Relaxed surfaces of YHfRu2 (P4/mmm)

Miller indices refer to the conventional cell with roughly a = 3.3 Å, c = 6.7 Å. A slab's termination, or an adsorbate's site, needn't be the most stable one. Unless it was free, the lattice is the bulk crystal's, which may come from another functional.

A (110) slab (7 Hf, 14 Ru and 7 Y atoms), relaxed in r2SCAN:
28
Lattice="4.6503 0 0 0 6.7012 0 0 0 29.2509" pbc="T T F"
Y 2.325 0 7.382
Ru 0 1.89 7.771
Hf 2.325 3.351 7.842
Ru 0 4.811 7.771
Y 0 0 9.889
Ru 2.325 1.784 9.962
Hf 0 3.351 10.036
Ru 2.325 4.917 9.962
Y 2.325 0 12.278
Ru 0 1.8 12.303
Hf 2.325 3.351 12.323
Ru 0 4.901 12.303
Y 0 0 14.625
Ru 2.325 1.807 14.625
Hf 0 3.351 14.625
Ru 2.325 4.894 14.625
Ru 0 1.8 16.948
Hf 2.325 3.351 16.928
Ru 0 4.901 16.948
Y 2.325 0 16.973
Hf 0 3.351 19.215
Ru 2.325 1.784 19.289
Ru 2.325 4.917 19.289
Y 0 0 19.362
Hf 2.325 3.351 21.409
Ru 0 1.89 21.48
Ru 0 4.811 21.48
Y 2.325 0 21.869

A (102) slab (7 Hf, 14 Ru and 7 Y atoms), relaxed in r2SCAN:
28
Lattice="3.2883 0 0 0 9.3892 0 0 0 29.5744" pbc="T T F"
Y 0 4.863 7.669
Ru 1.644 2.161 7.794
Hf 0 0.071 7.858
Ru 1.644 7.237 7.949
Ru 1.644 0.045 10.045
Y 0 2.512 10.074
Ru 1.644 4.932 10.133
Hf 0 7.16 10.109
Y 0 0.185 12.444
Hf 0 4.866 12.439
Ru 1.644 7.107 12.352
Ru 1.644 2.63 12.535
Ru 1.644 4.815 14.686
Hf 0 2.568 14.787
Y 0 7.262 14.787
Ru 1.644 0.32 14.888
Ru 1.644 2.505 17.04
Hf 0 0.27 17.135
Y 0 4.95 17.131
Ru 1.644 7.417 17.223
Ru 1.644 0.203 19.441
Y 0 2.623 19.501
Ru 1.644 5.09 19.53
Hf 0 7.365 19.465
Ru 1.644 7.287 21.626
Hf 0 5.064 21.717
Ru 1.644 2.974 21.781
Y 0 0.273 21.906

A (001) slab (4 Hf, 8 Ru and 4 Y atoms), relaxed in r2SCAN:
16
Lattice="4.6503 0 0 0 4.6503 0 0 0 28.7023" pbc="T T F"
Y 0 0 7.909
Ru 2.325 0 9.525
Ru 0 2.325 9.525
Hf 2.325 2.325 10.904
Hf 0 0 11.087
Ru 2.325 0 12.562
Ru 0 2.325 12.562
Y 2.325 2.325 14.3
Y 0 0 14.403
Ru 2.325 0 16.141
Ru 0 2.325 16.141
Hf 2.325 2.325 17.616
Hf 0 0 17.798
Ru 2.325 0 19.178
Ru 0 2.325 19.178
Y 2.325 2.325 20.794

A (112) slab (7 Hf, 14 Ru and 7 Y atoms), relaxed in r2SCAN:
28
Lattice="4.6503 0 0 0 8.1567 0 0 0 28.5145" pbc="T T F"
Ru 0 0.252 7.983
Y 0 5.643 8.369
Hf 2.325 1.358 8.718
Ru 0 2.679 9.447
Ru 2.325 6.996 9.549
Y 2.325 4.228 10.352
Hf 0 0.073 10.526
Ru 2.325 1.379 11.348
Ru 0 5.66 11.395
Y 0 2.89 12.326
Hf 2.325 6.901 12.363
Ru 0 0.025 13.253
Ru 2.325 4.35 13.347
Y 2.325 1.529 14.257
Hf 0 5.607 14.257
Ru 2.325 6.863 15.168
Ru 0 3.032 15.261
Y 0 0.167 16.188
Hf 2.325 4.313 16.151
Ru 0 5.553 17.12
Ru 2.325 1.678 17.167
Hf 0 2.984 17.988
Y 2.325 6.986 18.162
Ru 2.325 4.218 18.966
Ru 0 0.378 19.068
Hf 2.325 1.699 19.797
Y 0 5.571 20.145
Ru 0 2.805 20.532

A (212) slab (8 Hf, 16 Ru and 8 Y atoms), relaxed in r2SCAN:
32
Lattice="7.3528 0 0 1.4706 7.3182 0 0 0 24.8368" pbc="T T F"
Y 6.046 1.673 7.642
Ru 0.809 3.97 7.888
Hf 2.925 5.461 7.93
Ru 5.169 7.01 8.008
Y 2.88 2.264 8.803
Ru 5.101 4.252 8.97
Ru 0.716 0.366 9.148
Hf 7.311 6.01 9.14
Ru 5.155 1.029 10.398
Y 7.382 2.962 10.397
Ru 2.229 4.883 10.378
Hf 4.43 6.627 10.473
Y 4.388 3.513 11.661
Ru 6.624 5.501 11.726
Ru 2.218 1.604 11.756
Hf 1.463 7.201 11.752
Hf 4.419 0.482 13.085
Ru 6.611 2.182 13.111
Ru 3.664 6.079 13.081
Y 1.494 4.17 13.176
Hf 1.452 1.056 14.364
Y 5.853 4.721 14.44
Ru 8.08 6.655 14.439
Ru 3.653 2.8 14.458
Hf 5.924 1.673 15.696
Ru 5.166 7.317 15.688
Ru 0.782 3.431 15.866
Y 3.002 5.42 16.034
Ru 0.713 0.673 16.829
Hf 2.957 2.222 16.907
Ru 5.073 3.713 16.949
Y 7.189 6.01 17.195

A (205) slab (20 Hf, 40 Ru and 20 Y atoms), relaxed in r2SCAN:
80
Lattice="6.5765 0 0 0 21.2118 0 0 0 25.6882" pbc="T T F"
Y 0 0.261 7.719
Ru 1.68 2.526 8.173
Ru 4.896 2.526 8.173
Hf 0 4.631 8.289
Hf 3.288 4.727 8.313
Ru 1.63 6.752 8.495
Ru 4.946 6.752 8.495
Y 0 9.415 8.675
Y 3.288 9.385 8.676
Ru 1.644 11.662 9.238
Ru 4.933 11.662 9.238
Hf 0 13.857 9.325
Hf 3.288 13.853 9.336
Ru 1.647 15.892 9.423
Ru 4.93 15.892 9.423
Y 3.288 18.886 9.424
Y 0 18.532 9.685
Ru 1.595 21.075 9.99
Ru 4.981 21.075 9.99
Hf 3.288 2.078 10.22
Hf 0 2.159 10.298
Ru 1.639 4.393 10.469
Ru 4.937 4.393 10.469
Y 0 6.834 10.804
Y 3.288 6.839 10.82
Ru 1.642 9.211 11.182
Ru 4.934 9.211 11.182
Hf 0 11.401 11.401
Hf 3.288 11.399 11.396
Ru 1.64 13.647 11.533
Ru 4.937 13.647 11.533
Y 3.288 16.177 11.673
Y 0 16.046 11.788
Ru 1.649 18.572 12.008
Ru 4.928 18.572 12.008
Hf 0 20.772 12.215
Hf 3.288 20.776 12.229
Ru 1.651 1.795 12.454
Ru 4.926 1.795 12.454
Y 3.288 4.211 12.817
Y 0 4.257 12.871
Ru 1.637 6.673 13.234
Ru 4.939 6.673 13.234
Hf 0 8.903 13.459
Hf 3.288 8.907 13.473
Ru 1.64 11.107 13.68
Ru 4.937 11.107 13.68
Y 3.288 13.634 13.9
Y 0 13.503 14.015
Ru 1.648 16.033 14.155
Ru 4.928 16.033 14.155
Hf 0 18.281 14.292
Hf 3.288 18.278 14.287
Ru 1.646 20.469 14.506
Ru 4.93 20.469 14.506
Y 0 1.629 14.868
Y 3.288 1.635 14.885
Ru 1.649 4.075 15.219
Ru 4.928 4.075 15.219
Hf 3.288 6.309 15.39
Hf 0 6.39 15.468
Ru 1.693 8.605 15.698
Ru 4.883 8.605 15.698
Y 3.288 11.148 16.003
Y 0 10.794 16.264
Ru 1.642 13.787 16.265
Ru 4.935 13.787 16.265
Hf 0 15.827 16.352
Hf 3.288 15.823 16.363
Ru 1.644 18.018 16.45
Ru 4.932 18.018 16.45
Y 0 20.295 17.012
Y 3.288 20.264 17.013
Ru 1.658 1.716 17.194
Ru 4.918 1.716 17.194
Hf 0 3.741 17.375
Hf 3.288 3.837 17.399
Ru 1.608 5.942 17.516
Ru 4.969 5.942 17.516
Y 3.288 8.207 17.969

A (313) slab (22 Hf, 44 Ru and 22 Y atoms), relaxed in r2SCAN:
88
Lattice="10.3984 0 0 2.0797 14.7834 0 0 0 25.6697" pbc="T T F"
Hf 2.226 11.86 7.956
Y 4.407 0.79 8.093
Y 5.354 8.088 8.066
Ru 4.194 13.623 8.235
Ru 3.056 5.997 8.289
Ru 6.313 3.173 8.548
Ru 7.267 10.587 8.541
Y 1.086 1.38 8.839
Hf 8.301 4.81 8.804
Hf 9.297 12.227 8.765
Y 2.111 8.54 8.922
Ru 11.461 13.872 8.972
Ru 10.479 6.469 9.076
Ru 4.121 10.737 9.201
Ru 3.203 3.346 9.284
Hf 5.177 5.201 9.632
Hf 6.195 12.621 9.63
Y 8.277 1.667 9.832
Y 9.3 9.025 9.758
Ru 7.247 7.007 9.852
Ru 8.306 14.392 9.864
Ru 11.431 11.138 10.132
Ru 10.33 3.774 10.179
Hf 2.058 5.612 10.566
Hf 3.142 13.134 10.588
Ru 3.138 0.163 10.74
Ru 4.162 7.514 10.707
Y 6.255 9.583 10.947
Y 5.222 2.193 10.97
Ru 7.315 4.246 11.17
Ru 8.346 11.632 11.167
Hf 9.37 6.108 11.476
Hf 10.417 13.484 11.466
Ru 10.4 0.582 11.654
Ru 11.425 7.957 11.655
Y 2.055 2.601 11.812
Y 3.107 10.009 11.823
Ru 4.169 4.7 12.114
Ru 5.215 12.116 12.118
Hf 6.227 6.529 12.361
Hf 7.291 13.93 12.391
Ru 7.31 0.986 12.593
Ru 8.336 8.386 12.606
Y 9.359 3.072 12.835
Y 10.398 10.464 12.835
Ru 1.008 5.158 13.077
Ru 2.063 12.541 13.064
Hf 3.107 6.997 13.279
Hf 4.171 14.398 13.309
Ru 4.15 1.443 13.556
Ru 5.184 8.812 13.552
Y 7.291 10.918 13.847
Y 6.264 3.542 13.857
Ru 8.317 5.562 14.016
Ru 9.372 12.97 14.014
Hf 9.347 0.036 14.194
Hf 10.38 7.443 14.204
Ru 1.003 1.898 14.5
Ru 2.052 9.296 14.503
Y 3.097 3.951 14.7
Y 4.143 11.344 14.723
Ru 5.181 5.981 14.93
Ru 6.236 13.413 14.963
Hf 6.261 0.531 15.104
Hf 7.257 7.793 15.082
Ru 8.387 2.37 15.491
Ru 9.366 9.789 15.537
Y 10.44 4.477 15.837
Ru 2.092 6.535 15.806
Ru 3.151 13.921 15.818
Y 11.497 11.902 15.911
Hf 3.142 0.943 16.038
Hf 4.204 8.307 16.04
Ru 5.115 2.798 16.385
Ru 6.278 10.191 16.469
Ru 10.318 14.458 16.594
Ru 9.336 7.055 16.698
Y 8.288 12.388 16.748
Y 7.233 4.763 16.831
Hf 10.416 1.334 16.866
Hf 11.5 8.7 16.905
Ru 2.005 2.971 17.122
Ru 3.131 10.341 17.129
Ru 5.262 0.146 17.381
Ru 6.204 7.304 17.434
Y 3.911 5.353 17.576
Y 5.044 12.839 17.603
Hf 8.172 9.067 17.714

A (312) slab (11 Hf, 22 Ru and 11 Y atoms), relaxed in r2SCAN:
44
Lattice="8.1567 0 0 2.8541 8.9448 0 0 0 26.1425" pbc="T T F"
Ru 6.624 0.226 8.003
Y 4.2 8.343 7.991
Hf 2.925 3.987 8.366
Ru 5.23 3.018 8.843
Ru 7.097 7.94 8.756
Y 8.106 2.333 8.949
Hf 9.591 6.924 9.217
Ru 2.728 1.652 9.515
Ru 3.96 6.012 9.632
Y 6.737 5.282 9.832
Hf 5.392 0.79 10.223
Ru 1.469 4.469 10.455
Ru 10.88 8.841 10.595
Y 5.501 8.09 11.083
Hf 4.095 3.619 11.188
Ru 6.689 2.779 11.601
Ru 8.303 7.309 11.555
Y 1.306 2.003 12.027
Hf 2.738 6.462 12.086
Ru 4.135 1.245 12.593
Ru 5.372 5.578 12.567
Hf 6.73 0.363 13.071
Y 8.157 4.835 13.071
Ru 4.022 8.425 13.55
Ru 2.784 4.093 13.576
Hf 5.419 3.209 14.057
Y 6.85 7.667 14.116
Ru 9.624 6.891 14.541
Ru 8.01 2.361 14.588
Hf 4.062 6.051 14.955
Y 2.656 1.581 15.059
Ru 5.433 0.83 15.548
Ru 6.688 5.202 15.688
Hf 10.921 8.88 15.919
Y 1.419 4.388 16.31
Ru 4.197 3.659 16.51
Ru 5.428 8.019 16.628
Hf 6.722 2.747 16.926
Y 8.207 7.338 17.194
Ru 2.927 6.652 17.299
Ru 1.059 1.73 17.387
Hf 5.232 5.684 17.776
Ru 6.835 0.499 18.139
Y 3.956 1.328 18.152

A (214) slab (10 Hf, 20 Ru and 10 Y atoms), relaxed in r2SCAN:
40
Lattice="7.3528 0 0 2.9411 8.9166 0 0 0 26.1698" pbc="T T F"
Ru 6.529 0.005 7.967
Y 6.073 2.705 8.06
Hf 7.339 7.442 8.345
Ru 5.239 5.947 8.728
Ru 3.751 1.069 8.871
Y 2.862 3.81 9.007
Hf 4.412 8.399 9.298
Ru 9.523 6.708 9.719
Ru 0.748 2.028 9.851
Y 7.354 4.815 10.305
Hf 5.891 0.414 10.433
Ru 6.63 7.665 10.848
Ru 5.155 2.998 10.897
Hf 2.951 1.399 11.43
Y 4.392 5.781 11.357
Ru 3.701 8.644 11.931
Ru 2.214 3.955 12.002
Y 8.839 6.774 12.541
Hf 7.367 2.339 12.556
Ru 5.146 0.71 13.05
Ru 6.619 4.925 13.12
Hf 4.397 3.296 13.614
Y 5.866 7.778 13.629
Ru 2.197 1.68 14.168
Ru 3.652 5.908 14.239
Hf 1.461 4.236 14.74
Y 2.961 8.771 14.813
Ru 6.61 2.637 15.273
Ru 8.076 6.887 15.322
Hf 5.874 5.221 15.736
Y 4.411 0.82 15.865
Ru 3.664 3.608 16.319
Ru 5.183 7.843 16.451
Hf 2.941 6.153 16.872
Y 1.549 1.825 17.162
Ru 8.013 4.566 17.299
Ru 9.467 8.605 17.442
Hf 7.366 7.11 17.825
Y 5.691 2.93 18.11
Ru 5.235 5.63 18.203

A (104) slab (7 Hf, 14 Ru and 7 Y atoms), relaxed in r2SCAN:
28
Lattice="3.2883 0 0 0 14.7617 0 0 0 25.5033" pbc="T T F"
Ru 1.644 14.056 7.926
Y 0 9.264 8.319
Hf 0 1.377 8.365
Ru 1.644 3.398 8.919
Ru 1.644 11.191 9.241
Y 0 5.976 9.69
Hf 0 13.314 9.839
Ru 1.644 0.731 10.461
Ru 1.644 8.279 10.548
Y 0 3.052 11.207
Hf 0 10.399 11.342
Ru 1.644 5.395 12.036
Ru 1.644 12.542 11.967
Y 0 0.112 12.752
Hf 0 7.493 12.752
Ru 1.644 2.444 13.536
Ru 1.644 9.591 13.467
Hf 0 4.587 14.161
Y 0 11.934 14.296
Ru 1.644 6.707 14.956
Ru 1.644 14.255 15.042
Hf 0 1.672 15.664
Y 0 9.01 15.813
Ru 1.644 3.795 16.263
Ru 1.644 11.588 16.584
Hf 0 13.609 17.139
Y 0 5.722 17.184
Ru 1.644 0.93 17.577

A (103) slab (14 Hf, 28 Ru and 14 Y atoms), relaxed in r2SCAN:
56
Lattice="6.5765 0 0 0 11.9256 0 0 0 28.2341" pbc="T T F"
Y 0 0.253 7.781
Ru 1.683 2.44 8.434
Ru 4.894 2.44 8.434
Hf 0 4.533 8.7
Hf 3.288 4.599 8.735
Ru 1.65 6.622 9.042
Ru 4.927 6.622 9.042
Y 3.288 9.418 9.251
Y 0 9.106 9.48
Ru 1.596 11.564 10.014
Ru 4.981 11.564 10.014
Hf 3.288 1.826 10.443
Hf 0 1.901 10.519
Ru 1.64 4.121 10.868
Ru 4.937 4.121 10.868
Y 3.288 6.572 11.335
Y 0 6.476 11.394
Ru 1.651 8.884 11.848
Ru 4.925 8.884 11.848
Hf 3.288 11.049 12.22
Hf 0 11.06 12.221
Ru 1.651 1.363 12.625
Ru 4.926 1.363 12.625
Y 3.288 3.797 13.207
Y 0 3.777 13.262
Ru 1.646 6.171 13.803
Ru 4.931 6.171 13.803
Hf 0 8.37 14.115
Hf 3.288 8.367 14.119
Ru 1.642 10.565 14.432
Ru 4.934 10.565 14.432
Y 0 1.014 15.027
Y 3.288 1.034 14.973
Ru 1.638 3.448 15.609
Ru 4.939 3.448 15.609
Hf 0 5.687 16.014
Hf 3.288 5.677 16.013
Ru 1.637 7.852 16.386
Ru 4.939 7.852 16.386
Y 3.288 10.26 16.84
Y 0 10.165 16.899
Ru 1.649 0.69 17.366
Ru 4.928 0.69 17.366
Hf 3.288 2.909 17.715
Hf 0 2.985 17.791
Ru 1.692 5.172 18.22
Ru 4.884 5.172 18.22
Y 3.288 7.63 18.754
Y 0 7.319 18.983
Ru 1.638 10.114 19.192
Ru 4.938 10.114 19.192
Hf 0 0.212 19.499
Hf 3.288 0.278 19.534
Ru 1.605 2.371 19.8
Ru 4.971 2.371 19.8
Y 3.288 4.558 20.453

A (321) slab (24 Hf, 48 Ru and 24 Y atoms), relaxed in r2SCAN:
96
Lattice="9.9483 0 0 -2.5065 16.1196 0 0 0 26.144" pbc="T T F"
Y 5.216 4.827 7.947
Hf 7.602 2.243 7.966
Y 4.069 12.768 8.012
Ru 5.534 7.827 8.118
Ru 4.36 15.749 8.137
Ru 5.117 1.952 8.467
Ru 3.735 9.907 8.528
Y 2.073 1.693 8.733
Hf 3.141 7.285 8.732
Y 0.842 9.768 8.756
Hf 1.933 15.336 8.754
Ru 2.578 4.622 8.947
Ru 1.335 12.669 8.966
Ru 0.619 6.808 9.335
Ru -0.609 14.893 9.342
Hf -0.039 4.153 9.6
Y 7.64 6.677 9.592
Hf -1.316 12.204 9.601
Ru 9.268 1.47 9.727
Ru 8.01 9.614 9.745
Y 6.408 14.693 9.663
Ru 7.183 3.685 10.025
Ru 5.96 11.757 10.075
Hf 5.364 9.025 10.397
Hf 6.57 0.877 10.508
Ru 4.783 6.255 10.572
Ru 3.525 14.289 10.618
Y 4.309 3.324 10.809
Y 3.064 11.381 10.822
Ru 3.896 0.458 11.071
Ru 2.646 8.524 11.052
Hf 2.112 5.794 11.34
Hf 0.848 13.845 11.345
Ru 1.498 3.045 11.496
Ru 0.245 11.115 11.497
Y 1.09 0.173 11.691
Y -0.177 8.244 11.653
Ru -0.587 5.329 11.9
Ru -1.836 13.393 11.921
Hf 8.774 2.605 12.179
Hf 7.531 10.677 12.161
Ru 6.966 7.941 12.352
Ru 5.703 15.99 12.396
Y 6.544 5.079 12.517
Y 5.297 13.129 12.54
Ru 6.092 2.15 12.845
Ru 4.852 10.21 12.834
Hf 4.284 7.496 13.02
Hf 2.992 15.511 13.124
Ru 3.69 4.737 13.299
Ru 2.424 12.796 13.311
Y 3.238 1.808 13.627
Y 1.978 9.878 13.604
Ru 1.572 7.016 13.749
Ru 0.31 15.066 13.792
Hf 1.008 4.282 13.965
Hf -0.255 12.329 13.983
Ru 0.421 1.558 14.244
Ru -0.837 9.614 14.223
Y 8.692 6.714 14.453
Y 7.452 14.763 14.491
Ru 8.284 3.842 14.648
Ru 7.03 11.892 14.647
Hf 7.67 1.093 14.804
Hf 6.428 9.162 14.799
Ru 5.886 6.429 15.073
Ru 4.63 14.483 15.092
Y 5.473 3.563 15.335
Y 4.212 11.626 15.322
Ru 3.751 8.718 15.526
Ru 4.999 0.632 15.572
Hf 3.212 6.01 15.636
Hf 1.912 13.982 15.747
Ru 2.599 3.202 16.119
Ru 1.316 11.25 16.069
Ru 0.514 5.417 16.417
Ru -0.735 13.393 16.399
Hf -0.128 2.735 16.544
Y 0.867 8.314 16.481
Hf -1.357 10.803 16.543
Y 2.141 0.21 16.552
Ru 9.163 0.079 16.809
Ru 7.885 8.114 16.802
Ru 7.204 2.265 17.197
Ru 5.94 10.338 17.178
Y 7.709 5.194 17.411
Hf 5.343 7.67 17.39
Y 6.434 13.239 17.388
Hf 4.135 15.722 17.412
Ru 3.541 13.1 17.616
Ru 4.665 4.936 17.677
Ru 2.916 7.258 18.007
Ru 1.741 15.18 18.026
Y 3.207 10.239 18.132
Y 4.566 2.06 18.197
Hf 2.18 4.644 18.178
